Relaxed point defects in As2Te3 (C2/m)

Each is one defect in a periodic cell, named by the atoms that it adds and removes. Nearby atoms may have rearranged, and its site needn't be the most stable one. Unless it was free, the lattice is the bulk crystal's, which may come from another functional.

One As vacancy (As23Te36), relaxed in r2SCAN+rVV10:
59
Lattice="0 12.0673 0 -6.453 -6.0337 -9.9784 -8.171 18.101 9.9366" pbc="T T T"
Te -6.364 3.801 -7.232
Te -6.214 -0.239 -7.145
Te -5.827 7.513 -6.658
As -5.312 1.918 -5.732
As -5.036 -2.133 -5.549
As -8.602 6.072 -4.398
As -8.638 14.092 -4.394
As -8.622 10.067 -4.349
Te -3.784 4.044 -3.358
Te -11.051 6.073 -3.388
Te -11.076 10.066 -3.37
Te -11.091 14.109 -3.415
Te -3.787 0.006 -3.342
Te -3.759 8.06 -3.265
Te -7.554 4.043 -2.91
Te -7.577 12.083 -2.854
Te -7.562 8.063 -2.837
As -10.19 16.146 -1.513
As -2.899 2.055 -1.433
As -2.869 6.02 -1.377
As -10.16 8.103 -1.373
As -2.877 10.047 -1.401
As -10.177 12.018 -1.409
Te -12.718 16.155 -0.475
Te -12.766 12.104 -0.415
Te -5.41 14.097 -0.352
Te -12.744 20.116 -0.388
Te -5.418 6.034 -0.334
Te -5.397 10.06 -0.347
Te -1.895 4.001 0.334
Te -1.89 8.016 0.341
Te -9.2 14.088 0.252
Te -9.229 18.118 0.303
Te -9.283 10.096 0.358
Te -1.898 12.117 0.358
As -11.69 14.085 1.267
As -11.78 18.093 1.339
As -4.437 8.047 1.396
As -4.415 12.08 1.379
As -4.441 16.096 1.393
As -12.049 22.144 1.399
Te -7.05 16.103 2.816
Te -7.058 20.136 2.84
Te -7.1 12.083 2.858
Te -3.538 10.074 3.334
Te -3.55 14.09 3.32
Te -10.811 16.085 3.311
Te -3.542 18.111 3.342
Te -10.982 20.152 3.312
Te -11.538 24.321 3.453
As -5.997 14.085 4.321
As -5.988 18.125 4.338
As -5.975 10.075 4.362
As -9.558 18.121 5.522
As -9.511 22.163 5.605
As -9.516 26.174 5.611
Te -8.414 16.119 7.039
Te -8.443 20.15 7.031
Te -8.418 24.152 7.12

Sb in place of one Te atom (As20SbTe29, charge -1), loosely relaxed in r2SCAN+rVV10:
50
Lattice="-0.859 0 9.9575 7.312 -10.0561 0.0209 7.312 10.0561 0.0209" pbc="T T T"
Te 5.38 -6.012 0.365
Te 5.402 -2.015 0.378
Te 12.658 -0.001 0.384
Te 5.401 2.015 0.378
Te 5.378 6.011 0.363
As 2.82 -1.916 1.315
As 2.818 1.911 1.311
As 10.119 -0.002 1.375
As 10.192 -4.099 1.477
As 10.194 4.096 1.48
Te 7.413 -8.047 2.741
Te 7.415 -0.001 2.702
Te 7.416 8.044 2.742
Te 7.478 -4.075 2.769
Te 7.48 4.072 2.771
Te 3.652 -3.993 3.365
Te 10.913 -2.02 3.399
Te 3.575 -0.001 3.366
Te 10.913 2.015 3.399
Te 3.647 3.989 3.363
As 8.5 -6.093 4.243
As 8.428 -2.009 4.203
As 1.085 -0.002 4.189
As 8.429 2.003 4.205
As 8.504 6.088 4.243
As 5.287 -6.035 5.761
As 12.501 -0.001 5.779
As 5.289 6.033 5.762
As 5.501 -1.987 5.86
As 5.501 1.984 5.861
Te 2.964 -1.986 6.519
Te 2.963 1.986 6.518
Te 10.117 -4.035 6.608
Te 10.019 0.001 6.639
Te 10.116 4.033 6.61
Te 6.245 -8.068 7.234
Te 6.245 8.064 7.236
Te 6.33 -4.067 7.297
Te 6.33 4.063 7.298
Sb 6.452 -0.004 7.494
As 3.551 -3.996 8.506
As 3.552 3.991 8.504
As 10.842 -2.026 8.61
As 3.886 -0.001 8.578
As 10.844 2.024 8.611
Te 1.062 -0.004 9.535
Te 8.359 -6.069 9.585
Te 8.318 -2.045 9.645
Te 8.32 2.044 9.648
Te 8.359 6.065 9.587

Sb in place of one Te atom (As20SbTe29, charge +1), relaxed in r2SCAN+rVV10:
50
Lattice="-0.859 0 9.9575 7.312 -10.0561 0.0209 7.312 10.0561 0.0209" pbc="T T T"
Te 12.681 0.06 0.31
Te 5.467 6.04 0.347
Te 5.264 -5.997 0.368
Te 5.378 1.933 0.372
Te 5.373 -2.008 0.558
As 2.785 2.062 1.202
As 10.165 0.037 1.425
As 10.006 4.07 1.45
As 10.301 -4.005 1.485
As 2.92 -1.878 1.668
Te 7.352 -8.014 2.58
Te 7.302 8.049 2.591
Te 7.497 -4.035 2.704
Te 7.392 3.96 2.74
Te 7.502 -0.027 2.829
Te 3.456 -4.073 3.358
Te 11.026 -2.028 3.41
Te 10.958 2.054 3.361
Te 3.604 3.857 3.421
Sb 3.398 -0.068 3.836
As 8.41 -6.074 4.162
As 8.532 -2.057 4.238
As 0.725 0.045 4.161
As 8.255 6.065 4.158
As 8.514 2.008 4.281
As 5.303 6.024 5.713
As 5.35 -6.016 5.826
As 5.718 -2.013 5.811
As 12.572 0.039 5.762
As 5.521 1.98 5.859
Te 3.074 -1.912 6.083
Te 10.146 -4.109 6.625
Te 10.089 -0.039 6.6
Te 3.001 1.978 6.595
Te 10.152 4.095 6.552
Te 6.302 8.056 7.159
Te 6.264 -8.052 7.301
Te 6.397 4.077 7.278
Te 6.401 -4.044 7.38
Te 6.5 -0.007 7.439
As 10.773 2.043 8.501
As 3.698 4.043 8.498
As 10.926 -1.993 8.574
As 3.627 0.022 8.56
As 3.533 -4.001 8.796
Te 1.089 -0.049 9.534
Te 8.448 -6.019 9.564
Te 8.28 1.952 9.621
Te 8.308 6.063 9.644
Te 8.415 -2.085 9.69

One interstitial H atom (As20HTe30, charge +1), relaxed in r2SCAN+rVV10:
51
Lattice="-0.859 0 9.9575 7.312 -10.0561 0.0209 7.312 10.0561 0.0209" pbc="T T T"
Te 5.421 -6.028 0.362
Te 5.385 -2.022 0.41
Te 12.699 -0.016 0.375
Te 5.379 1.976 0.481
Te 5.403 6.039 0.451
As 2.791 -2.099 1.256
As 10.179 -0.033 1.413
As 2.805 2.01 1.376
As 10.159 -4.044 1.521
As 10.235 4.003 1.496
Te 7.311 -8.057 2.518
Te 7.306 7.965 2.529
Te 7.425 -4.005 2.693
Te 7.449 3.964 2.701
Te 7.448 -0.018 2.767
Te 3.553 -3.991 3.378
Te 10.919 -2.068 3.422
Te 3.385 -0.092 3.412
Te 10.965 2.007 3.425
Te 3.503 3.956 3.423
As 0.845 -0.068 4.011
As 8.302 -6.099 4.119
As 8.36 6.028 4.124
As 8.434 -2.032 4.241
As 8.467 1.995 4.229
H 3.236 0.987 4.989
As 5.364 -6.048 5.766
As 12.632 -0.015 5.792
As 5.502 -1.98 5.884
As 5.419 6.006 5.867
As 5.624 2.041 5.964
Te 10.228 -4.084 6.626
Te 2.986 -1.985 6.551
Te 10.134 -0.026 6.6
Te 3.083 2.065 6.573
Te 10.187 4.046 6.598
Te 6.344 -8.065 7.238
Te 6.374 -4.075 7.314
Te 6.339 8.064 7.295
Te 6.485 -0.019 7.488
Te 6.474 4.07 7.457
As 3.636 -4.033 8.481
As 10.867 -2.021 8.534
As 3.675 -0.033 8.604
As 10.924 2.02 8.609
As 3.68 4.078 8.719
Te 1.099 -0.002 9.498
Te 8.387 5.994 9.546
Te 8.4 -6.057 9.594
Te 8.372 -2.046 9.648
Te 8.403 1.998 9.651

One interstitial H atom (As20HTe30, charge -1), loosely relaxed in r2SCAN+rVV10:
51
Lattice="-0.859 0 9.9575 7.312 -10.0561 0.0209 7.312 10.0561 0.0209" pbc="T T T"
Te 5.497 -6.072 0.308
Te 5.415 -1.933 0.324
Te 12.792 -0.065 0.421
Te 5.33 2.045 0.469
Te 5.371 6.003 0.472
As 10.119 -4.012 1.383
As 2.911 -1.954 1.397
As 10.25 -0.018 1.39
As 10.312 3.989 1.403
As 2.641 2.064 1.526
Te 7.249 -3.903 2.339
Te 7.414 0.132 2.539
Te 7.315 -8.269 2.651
Te 7.531 4.012 2.706
Te 7.487 7.889 2.73
Te 3.722 -4.04 3.36
Te 10.745 -2.055 3.427
Te 3.549 0.041 3.389
Te 10.99 1.931 3.387
Te 3.331 4.092 3.466
As 8.197 -1.995 3.971
As 1.021 -0.07 4.139
As 8.168 -5.534 4.223
As 8.483 1.992 4.154
As 8.557 5.973 4.228
H 8.515 -4.151 4.9
As 5.376 -6.03 5.742
As 5.357 -1.969 5.773
As 12.841 -0.077 5.841
As 5.484 2.045 5.837
As 5.555 5.985 5.934
Te 2.967 2.066 6.531
Te 10.379 -4.017 6.628
Te 2.876 -1.984 6.571
Te 10.328 -0.08 6.558
Te 10.218 3.969 6.619
Te 6.447 -8.046 7.233
Te 6.357 -3.988 7.243
Te 6.406 0.002 7.295
Te 6.501 8.031 7.42
Te 6.465 3.961 7.453
As 3.635 -3.999 8.535
As 10.985 1.943 8.512
As 11.003 -2.039 8.616
As 3.591 0.134 8.574
As 3.626 4.011 8.641
Te 8.436 -2.023 9.501
Te 8.366 -6.028 9.555
Te 1.096 0.009 9.587
Te 8.492 1.983 9.585
Te 8.447 5.997 9.642

One interstitial H atom (As20HTe30, atomic moments summing to 0.6 μB), loosely relaxed in r2SCAN+rVV10:
51
Lattice="-0.859 0 9.9575 7.312 -10.0561 0.0209 7.312 10.0561 0.0209" pbc="T T T"
Te 5.409 2.039 0.343
Te 5.439 -6.092 0.417
Te 12.731 -0.008 0.447
Te 5.319 6.045 0.376
Te 5.592 -2.217 0.604
As 10.044 -4 1.398
As 10.204 0.018 1.447
As 2.91 1.967 1.42
As 10.2 4 1.419
As 2.981 -2.096 1.497
Te 7.43 0.051 2.617
Te 7.365 -3.998 2.675
Te 7.475 4.027 2.686
Te 7.552 8.024 2.722
Te 7.538 -8.096 2.829
Te 3.666 4.098 3.315
Te 10.848 -1.993 3.397
Te 3.738 -0.013 3.381
Te 3.64 -4.067 3.464
Te 10.922 2.017 3.453
As 8.333 -1.98 4.135
As 8.541 -6.066 4.248
As 8.419 1.998 4.182
As 8.456 6.005 4.227
As 1.267 -0.051 4.254
As 5.245 2.087 5.66
As 5.279 6.081 5.74
As 5.323 -2.009 5.819
As 12.684 0.002 5.822
As 5.487 -6.034 5.866
Te 2.674 2.264 6.29
Te 10.118 -3.948 6.61
Te 10.189 0.029 6.594
Te 10.303 4.029 6.636
Te 2.87 -2.009 6.677
Te 6.237 0.098 7.206
Te 6.271 4.053 7.176
Te 6.42 -8.097 7.33
Te 6.408 -3.991 7.343
Te 6.335 8.038 7.272
H 3.128 0.961 7.652
As 3.704 -4.083 8.65
As 10.903 -1.971 8.595
As 10.953 1.994 8.59
As 3.554 4.124 8.567
As 3.692 -0.152 8.771
Te 8.35 -6.051 9.627
Te 8.368 -1.907 9.581
Te 8.42 2.047 9.589
Te 8.46 6.017 9.636
Te 1.134 -0.07 9.685

One interstitial Na atom (As20NaTe30, charge +1), relaxed in r2SCAN+rVV10:
51
Lattice="-0.859 0 9.9575 7.312 -10.0561 0.0209 7.312 10.0561 0.0209" pbc="T T T"
Na 7.313 -4.024 0.022
Te 5.219 -6.099 0.418
Te 5.217 -1.946 0.413
Te 12.743 0.049 0.388
Te 5.438 1.961 0.366
Te 5.489 6.036 0.383
As 2.721 -1.995 1.445
As 10.237 0.006 1.447
As 2.93 2.009 1.425
As 10.338 -4.024 1.465
As 10.03 4.003 1.467
Te 7.495 -7.968 2.733
Te 7.493 -0.079 2.736
Te 7.351 3.988 2.735
Te 7.354 8.084 2.729
Te 7.461 -4.025 3.055
Te 3.512 -4.023 3.388
Te 11.028 -2.006 3.413
Te 3.586 -0.024 3.411
Te 10.891 2.03 3.435
Te 3.712 4.016 3.398
As 1.089 0.035 4.187
As 8.395 1.975 4.208
As 8.343 6.036 4.203
As 8.571 -6.094 4.334
As 8.577 -1.956 4.331
As 5.196 -6.092 5.667
As 5.189 -1.952 5.669
As 12.682 0.037 5.817
As 5.37 1.974 5.788
As 5.419 6.039 5.794
Te 10.252 -4.022 6.614
Te 2.737 -2.006 6.589
Te 10.184 -0.02 6.588
Te 2.876 2.032 6.568
Te 10.055 4.017 6.603
Te 6.305 -4.023 6.946
Te 6.271 -7.966 7.27
Te 6.272 -0.078 7.265
Te 6.409 3.988 7.262
Te 6.413 8.079 7.272
As 3.432 -4.025 8.537
As 3.735 4.002 8.536
As 11.046 -1.99 8.554
As 3.527 0.005 8.554
As 10.837 2.007 8.578
Te 8.548 -6.099 9.585
Te 8.55 -1.949 9.589
Te 1.023 0.049 9.616
Te 8.328 1.96 9.634
Te 8.278 6.035 9.617

One interstitial Na atom (As20NaTe30, charge -1), relaxed in r2SCAN+rVV10:
51
Lattice="-0.859 0 9.9575 7.312 -10.0561 0.0209 7.312 10.0561 0.0209" pbc="T T T"
Te 5.39 1.918 0.267
Te 5.544 5.984 0.323
Te 5.319 -5.974 0.376
Te 5.135 -1.976 0.447
Te 12.773 0.061 0.456
As 2.861 1.947 1.247
As 10.091 4.031 1.394
As 10.394 -3.986 1.457
As 2.696 -2.058 1.46
As 10.264 0.053 1.474
Te 7.61 -4.06 2.485
Te 7.484 -8.091 2.663
Te 7.502 -0.05 2.746
Te 7.416 3.991 2.749
Te 7.271 8.041 2.854
Te 3.477 -4.042 3.343
Te 3.869 3.96 3.32
Te 3.581 -0.065 3.373
Te 10.998 2.039 3.376
Te 11.014 -2.007 3.491
As 8.693 -6.169 4.001
As 8.484 -2.067 4.107
As 1.106 -0.011 4.218
As 8.538 2.035 4.221
As 8.308 6.001 4.243
Na 7.036 -4.465 5.408
As 5.197 -6.622 5.603
As 5.219 2.106 5.623
As 5.096 -1.993 5.721
As 5.286 5.986 5.758
As 12.793 0.014 5.965
Te 2.613 -2.034 6.546
Te 2.735 2.06 6.535
Te 10.259 -0.019 6.623
Te 10.194 3.993 6.616
Te 10.153 -3.975 6.707
Te 6.16 0.022 7.061
Te 6.299 3.988 7.177
Te 6.377 7.937 7.293
Te 6.36 -8.008 7.434
Te 6.213 -3.259 7.787
As 3.482 0.007 8.447
As 3.619 4.029 8.526
As 3.555 -3.958 8.634
As 10.853 2.038 8.565
As 11.05 -1.979 8.671
Te 8.425 -5.979 9.612
Te 0.976 0.028 9.56
Te 8.346 1.917 9.596
Te 8.255 5.975 9.633
Te 8.546 -1.991 9.771

One interstitial Al atom (AlAs20Te30, charge +3), relaxed in r2SCAN+rVV10:
51
Lattice="-0.859 0 9.9575 7.312 -10.0561 0.0209 7.312 10.0561 0.0209" pbc="T T T"
Te 5.458 -6.014 0.361
Te 5.459 -2.033 0.364
Te 12.638 0.048 0.373
Te 5.33 1.967 0.356
Te 5.362 6.036 0.385
As 10.023 -4.025 1.104
As 2.981 -2.106 1.361
As 10.092 0.205 1.38
As 2.783 1.801 1.355
As 10.292 4.118 1.383
Te 7.477 -4.026 2.728
Te 7.408 -8.027 2.762
Te 7.412 -0.023 2.768
Te 7.495 4.166 2.811
Te 7.492 7.901 2.807
Al 5.214 6.032 3.178
Te 3.81 -4.024 3.341
Te 3.515 -0.027 3.432
Te 11.017 -1.844 3.481
Te 10.824 2.034 3.453
Te 3.706 3.85 3.465
As 8.469 -5.983 4.237
As 8.473 -2.074 4.241
As 1.024 0.002 4.228
As 8.337 2.004 4.257
As 8.713 6.035 4.361
As 12.571 0.029 5.731
As 5.263 1.983 5.71
As 5.401 -6.021 5.779
As 5.404 -2.028 5.778
As 5.125 6.033 5.844
Te 2.891 -2.018 6.544
Te 9.918 -4.023 6.57
Te 2.787 1.951 6.636
Te 10.199 4.028 6.561
Te 10.092 0.054 6.655
Te 6.256 4.009 7.17
Te 6.253 8.057 7.17
Te 6.302 -8.058 7.278
Te 6.345 -4.025 7.325
Te 6.305 0.009 7.279
As 3.62 -4.024 8.477
As 10.842 -1.836 8.53
As 3.53 3.847 8.507
As 3.645 -0.03 8.566
As 10.947 2.041 8.584
Te 8.33 -6.095 9.574
Te 8.329 -1.959 9.572
Te 1.08 -0.107 9.566
Te 8.388 2.116 9.593
Te 8.424 6.031 9.58

One interstitial Al atom (AlAs20Te30, charge +1), loosely relaxed in r2SCAN+rVV10:
51
Lattice="-0.859 0 9.9575 7.312 -10.0561 0.0209 7.312 10.0561 0.0209" pbc="T T T"
Te 5.414 1.973 0.348
Te 5.443 6.014 0.325
Te 5.403 -2.118 0.424
Te 12.684 0.076 0.456
Te 5.36 -5.963 0.555
As 10.203 -4.022 1.038
As 10.038 0.188 1.282
As 2.857 1.77 1.321
As 2.852 -2.151 1.388
As 10.002 4.073 1.568
Te 7.275 -0.028 2.374
Te 7.363 -8.207 2.532
Te 7.338 8.036 2.58
Te 7.286 4.115 2.684
Te 7.35 -4.226 3.16
Te 3.532 -0.048 3.377
Te 10.78 2.025 3.404
Te 3.416 -4.042 3.48
Te 10.983 -1.589 3.498
Te 3.611 3.841 3.482
Al 9.809 -3.857 3.849
As 0.99 -0.084 4.081
As 8.298 -6.439 4.245
As 8.323 1.54 4.198
As 8.163 6.052 4.168
As 8.61 -0.939 4.559
As 5.57 -2.039 5.827
As 5.358 1.945 5.764
As 5.33 6.061 5.788
As 5.55 -6.06 5.906
As 12.719 0.087 5.928
Te 3.044 -2.051 6.518
Te 10.325 4.02 6.548
Te 10.111 -3.945 6.584
Te 2.878 1.92 6.63
Te 10.252 0.096 6.837
Te 6.303 4.003 7.21
Te 6.354 8.042 7.3
Te 6.492 -4.028 7.383
Te 6.38 0.013 7.378
Te 6.409 -8.049 7.499
As 3.613 3.833 8.478
As 3.639 -4.083 8.555
As 11.042 -1.872 8.638
As 3.685 -0.151 8.562
As 10.982 2.204 8.722
Te 8.426 -1.955 9.505
Te 1.107 -0.123 9.534
Te 8.361 2.158 9.539
Te 8.406 -6.084 9.568
Te 8.427 6.018 9.551

One interstitial Al atom (AlAs20Te30, charge +2, atomic moments summing to 0.5 μB), relaxed in r2SCAN+rVV10:
51
Lattice="-0.859 0 9.9575 7.312 -10.0561 0.0209 7.312 10.0561 0.0209" pbc="T T T"
Te 5.32 6.035 0.341
Te 5.415 -6.011 0.376
Te 5.42 -2.034 0.375
Te 12.685 0.027 0.382
Te 5.374 1.984 0.362
As 10.002 -4.026 1.019
As 2.937 -2.095 1.38
As 10.163 0.171 1.407
As 2.852 1.841 1.381
As 10.245 4.106 1.404
Te 7.422 -4.025 2.649
Te 7.42 -8.007 2.717
Te 7.424 -0.042 2.731
Te 7.469 4.201 2.921
Te 7.47 7.866 2.913
Al 5.244 6.029 3.123
Te 3.793 -4.024 3.371
Te 3.529 -0.009 3.431
Te 10.998 -1.879 3.501
Te 10.847 2.018 3.451
Te 3.678 3.886 3.482
As 8.405 -5.962 4.16
As 8.415 -2.093 4.165
As 1.035 0.081 4.225
As 8.355 1.923 4.254
As 8.713 6.035 4.459
As 12.569 0.052 5.713
As 5.262 1.958 5.694
As 5.386 -5.998 5.789
As 5.385 -2.052 5.79
As 5.229 6.034 5.859
Te 10.043 -4.024 6.587
Te 2.874 -2.003 6.562
Te 10.087 0.054 6.646
Te 2.781 1.954 6.626
Te 10.187 4.013 6.581
Te 6.275 3.951 7.189
Te 6.267 8.119 7.188
Te 6.299 -8.05 7.252
Te 6.335 -4.026 7.349
Te 6.3 0 7.252
As 3.59 -4.024 8.49
As 10.856 -1.856 8.49
As 3.547 3.864 8.465
As 3.642 -0.016 8.585
As 10.948 2.026 8.608
Te 8.333 -6.117 9.525
Te 8.332 -1.936 9.527
Te 1.09 -0.068 9.594
Te 8.397 2.077 9.618
Te 8.408 6.033 9.591

One interstitial O atom (As20OTe30, charge -2), loosely relaxed in r2SCAN+rVV10:
51
Lattice="-0.859 0 9.9575 7.312 -10.0561 0.0209 7.312 10.0561 0.0209" pbc="T T T"
Te 5.509 -2.007 0.337
Te 5.427 -6.111 0.393
Te 5.408 2.093 0.406
Te 12.687 -0.022 0.525
Te 5.361 6.067 0.517
As 10.093 -4.021 1.434
As 10.109 0.01 1.424
As 2.883 2.137 1.367
As 10.212 3.896 1.371
As 3.003 -2.014 1.468
Te 7.171 0.11 2.449
Te 7.163 -4.125 2.454
Te 7.568 8.045 2.501
Te 7.338 4.071 2.639
Te 7.336 -8.094 2.654
Te 3.608 -4.065 3.434
Te 3.609 0.045 3.434
Te 10.746 1.938 3.52
Te 3.428 4.102 3.503
Te 10.432 -2.008 3.57
As 7.928 -2.004 3.968
As 8.202 -6.023 4.106
As 1.095 -0.033 4.105
As 8.207 2.004 4.1
As 8.404 6.06 4.119
O 5.433 8.037 4.812
As 5.223 -2 5.733
As 12.961 -0.424 5.769
As 5.646 6.427 5.761
As 5.468 -6.082 5.852
As 5.46 2.079 5.869
Te 10.416 -0.069 6.546
Te 10.408 -3.954 6.554
Te 2.94 2.082 6.607
Te 10.261 3.958 6.622
Te 2.78 -2.009 6.703
Te 6.359 -3.959 7.207
Te 6.356 -0.049 7.216
Te 6.468 -7.953 7.417
Te 6.465 3.943 7.441
Te 6.528 8.034 7.725
As 11.103 1.889 8.508
As 3.775 4.148 8.511
As 3.656 -4.063 8.553
As 10.922 -2.008 8.596
As 3.648 0.049 8.562
Te 8.378 -2.009 9.547
Te 8.41 -5.967 9.57
Te 8.419 1.947 9.562
Te 1.14 0.054 9.653
Te 8.46 5.977 9.672

One interstitial O atom (As20OTe30), loosely relaxed in r2SCAN+rVV10:
51
Lattice="-0.859 0 9.9575 7.312 -10.0561 0.0209 7.312 10.0561 0.0209" pbc="T T T"
Te 5.298 -2.006 0.327
Te 5.3 1.998 0.26
Te 5.377 -6.042 0.377
Te 5.319 6.064 0.373
Te 12.568 0.044 0.451
As 2.793 2.049 1.339
As 10.115 -3.939 1.386
As 2.771 -2.123 1.416
As 10.145 3.937 1.432
As 10.059 0.016 1.464
Te 7.459 3.943 2.592
Te 7.359 0.013 2.714
Te 7.44 -4.047 2.835
Te 7.413 8.056 2.756
Te 7.516 -7.976 2.905
Te 3.778 3.909 3.172
Te 3.508 -4.033 3.358
Te 10.838 -1.95 3.36
Te 3.688 -0.005 3.381
Te 10.889 1.991 3.412
As 8.38 -1.982 4.239
As 8.388 2.014 4.193
O 4.964 5.424 4.211
As 8.328 5.976 4.167
As 8.642 -5.971 4.35
As 1.23 -0.003 4.255
As 5.162 -1.973 5.706
As 5.166 2.012 5.724
As 5.269 -6.01 5.784
As 5.185 6.061 5.825
As 12.882 0.039 5.988
Te 10.315 0.011 6.53
Te 2.683 2.047 6.544
Te 9.975 -3.987 6.595
Te 2.712 -2.048 6.573
Te 10.083 4.022 6.592
Te 6.216 -3.98 7.231
Te 6.138 0.009 7.228
Te 6.207 3.997 7.23
Te 6.353 -7.898 7.366
Te 6.58 8.273 7.664
As 3.444 -0.053 8.509
As 3.484 4.044 8.517
As 3.538 -4.055 8.576
As 10.854 2.016 8.576
As 10.922 -1.926 8.659
Te 8.296 -5.992 9.624
Te 8.358 -1.95 9.567
Te 0.814 -0.012 9.563
Te 8.316 2.025 9.56
Te 8.318 5.976 9.655

One interstitial O atom (As20OTe30, charge -1, atomic moments summing to 0.6 μB), loosely relaxed in r2SCAN+rVV10:
51
Lattice="-0.859 0 9.9575 7.312 -10.0561 0.0209 7.312 10.0561 0.0209" pbc="T T T"
Te 5.265 1.957 0.343
Te 5.365 6.019 0.338
Te 5.287 -6 0.379
Te 5.257 -2.033 0.389
Te 12.611 0.069 0.372
As 10.168 -4.008 1.381
As 2.702 -2.052 1.414
As 10.063 4.042 1.445
As 10.111 -0.039 1.462
As 2.776 2.062 1.468
Te 7.335 3.928 2.619
Te 7.299 8.1 2.605
Te 7.426 -0.043 2.732
Te 7.423 -7.967 2.78
Te 7.475 -4.026 2.842
Te 10.965 -1.964 3.323
Te 3.679 3.978 3.281
Te 3.319 -4.025 3.379
Te 3.522 -0.019 3.36
Te 10.883 2.023 3.379
As 1.024 -0.009 4.131
As 8.068 6.027 4.138
As 8.385 2.001 4.169
As 8.572 -5.991 4.307
As 8.52 -2.011 4.257
O 5.574 6.011 4.488
As 5.27 -5.994 5.742
As 5.261 -2.033 5.755
As 5.366 1.933 5.821
As 12.722 0.056 5.857
As 5.289 6.029 6.153
Te 9.994 -4.025 6.476
Te 2.761 -2.027 6.516
Te 2.834 1.989 6.54
Te 10.083 4.038 6.544
Te 10.192 0.016 6.568
Te 6.309 -7.918 7.262
Te 6.264 -4.016 7.251
Te 6.291 -0.113 7.276
Te 6.43 3.78 7.387
Te 6.47 8.272 7.417
As 10.747 2.076 8.542
As 3.497 -4.017 8.586
As 10.92 -1.923 8.647
As 3.414 -0.065 8.562
As 3.53 3.919 8.57
Te 0.891 0.03 9.534
Te 8.239 1.98 9.543
Te 8.331 -6.028 9.601
Te 8.376 -2.005 9.59
Te 8.281 6.02 9.588

One interstitial B atom (As20BTe30, charge +3), loosely relaxed in r2SCAN+rVV10:
51
Lattice="-0.859 0 9.9575 7.312 -10.0561 0.0209 7.312 10.0561 0.0209" pbc="T T T"
Te 5.404 -6.002 0.341
Te 5.396 -2.047 0.346
Te 12.731 0.075 0.372
Te 5.412 1.936 0.36
Te 5.376 6.034 0.439
As 9.307 -4.024 1.069
As 2.858 -2.09 1.414
As 10.178 4.096 1.429
As 10.236 0.19 1.467
As 2.913 1.818 1.456
B 11.099 -4.024 2.071
Te 7.513 4.036 2.701
Te 7.508 8.028 2.714
Te 7.581 -8.013 2.915
Te 7.589 -0.038 2.909
Te 7.569 -4.02 3.055
Te 11.22 -2.111 3.305
Te 3.903 4.119 3.29
Te 3.647 -4.026 3.351
Te 3.665 -0.017 3.382
Te 10.977 2.026 3.397
As 8.472 6.028 4.229
As 1.175 -0.069 4.253
As 8.485 2.076 4.267
As 8.811 -6.131 4.421
As 8.821 -1.912 4.421
As 5.326 -6.015 5.78
As 5.329 -2.023 5.775
As 12.668 -0.048 5.813
As 5.358 2.05 5.79
As 5.32 6.033 5.838
Te 10.151 -0.036 6.518
Te 2.838 2.045 6.502
Te 2.834 -2.006 6.551
Te 10.144 4.014 6.573
Te 10.148 -4.025 6.654
Te 6.321 -8.04 7.247
Te 6.318 -4.019 7.273
Te 6.321 -0.007 7.253
Te 6.26 4.011 7.372
Te 6.265 8.05 7.375
As 3.588 -4.023 8.495
As 10.879 -1.963 8.612
As 3.635 -0.092 8.619
As 10.959 2.103 8.631
As 3.571 3.965 8.595
Te 8.203 -6.188 9.519
Te 8.198 -1.863 9.517
Te 1.082 -0.019 9.629
Te 8.406 2.029 9.648
Te 8.393 6.034 9.615

One interstitial B atom (As20BTe30, charge +1), relaxed in r2SCAN+rVV10:
51
Lattice="-0.859 0 9.9575 7.312 -10.0561 0.0209 7.312 10.0561 0.0209" pbc="T T T"
Te 5.469 -5.992 0.356
Te 5.458 -2.051 0.359
Te 12.739 0.021 0.396
Te 5.419 1.991 0.376
Te 5.23 6.031 0.485
As 8.908 -4.021 1.014
As 2.912 -2.077 1.402
As 10.208 0.094 1.447
As 2.889 1.918 1.433
As 10.233 4.084 1.414
B 10.782 -4.024 1.951
Te 7.511 4.033 2.681
Te 7.507 8.031 2.684
Te 7.542 -0.017 2.848
Te 7.54 -8.032 2.856
Te 11.025 -2.161 3.277
Te 3.709 4.169 3.259
Te 3.629 -4.028 3.423
Te 3.677 0.025 3.357
Te 10.992 1.984 3.376
Te 7.229 -4.024 3.572
As 1.187 -0.046 4.204
As 8.504 2.05 4.218
As 8.438 6.031 4.205
As 8.676 -6.118 4.459
As 8.681 -1.93 4.454
As 12.712 -0.038 5.805
As 5.391 2.042 5.778
As 5.364 6.034 5.786
As 5.441 -6.059 5.857
As 5.435 -1.985 5.854
Te 10.186 -4.024 6.593
Te 2.932 -1.999 6.554
Te 10.204 -0.002 6.577
Te 2.885 2.011 6.556
Te 10.247 4.006 6.571
Te 6.403 -8.127 7.305
Te 6.4 0.079 7.303
Te 6.399 4.034 7.261
Te 6.401 8.026 7.268
Te 6.381 -4.02 7.352
As 3.65 -4.024 8.521
As 10.939 -1.987 8.602
As 3.657 -0.062 8.619
As 10.976 2.073 8.632
As 3.619 3.993 8.58
Te 8.336 -6.149 9.416
Te 8.342 -1.898 9.411
Te 1.11 -0.047 9.617
Te 8.431 2.056 9.628
Te 8.423 6.034 9.621
